Tetragonal RbNa2AgO2 from first principles

This crystal was derived from CsNa2CuO2 (I4/mmm; itself a constructed crystal) by replacing Cu by Ag, then replacing Cs by Rb.

Structure relaxed by PBEsol in the program VASP. Also run on that structure: the hybrid HSE06 (VASP). Relaxed separately: the machine-learned potential MACE-MPA-0 and r2SCAN (VASP).

Computing times, on virtual CPUs of a shared Intel Xeon server
Method | k-points | One run
PBEsol (VASP) | 10×10×10 | 3.5 min on 1 CPU
r2SCAN (VASP) | 10×10×10 | 3.3 min on 4 CPUs
MS0 (VASP) | 10×10×10 | 3.1 min on 4 CPUs
HSE06 (VASP) | 10×10×10 | 2.2 h on 16 CPUs
r2SCANh (VASP) | 4×4×4 | 7.6 min on 16 CPUs
MACE-MPA-0 | n/a | under 1 s on 1 CPU
One run is the wall time to compute the 6-atom cell from scratch, at fixed geometry with those k-points, plus any analysis of its bands, orbitals and charges, which differs between methods. HSE06 (VASP) takes its exact exchange from every second k-point along each axis. Semilocal runs correct the energies, forces and stresses of r2SCANh (VASP) for a coarse k-mesh, and a single run's time leaves them out.

{"space_group": "I4/mmm (No. 139)", "abc_angstrom": [4.724, 4.724, 9.686], "angles": [90, 90, 90], "sites": [["O", "4e", 0, 0, 0.2943], ["Na", "4d", 0, 0.5, 0.25], ["Ag", "2b", 0, 0, 0.5], ["Rb", "2a", 0, 0, 0]]}

Na has 4 O at 2.40 Å.

Property | Method and value
Band gap (eV) | PBEsol gives 1.74, HSE06 gives 3.13, r2SCAN gives 2.13
Formation energy (eV/atom) | PBEsol gives −1.003, MACE-MPA-0 gives −1.069, r2SCAN gives −1.115
Volume per atom (Å³) | PBEsol gives 18.01, MACE-MPA-0 gives 19.04, r2SCAN gives 18.04
Bulk modulus (GPa) | PBEsol gives 40, MACE-MPA-0 gives 33
Harmonic-mean electron mass (m_e) | PBEsol gives 0.668, r2SCAN gives 0.694
Shear modulus (GPa) | PBEsol gives 11, MACE-MPA-0 gives 9
Highest TO phonon at Γ (cm⁻¹) | PBEsol gives 526, MACE-MPA-0 gives 497

In PBEsol the gap is indirect; the valence edge is mainly O p and Ag d; the conduction edge is mainly Ag d and O p.

At 0 K, PBEsol finds no imaginary vibration at the zone centre.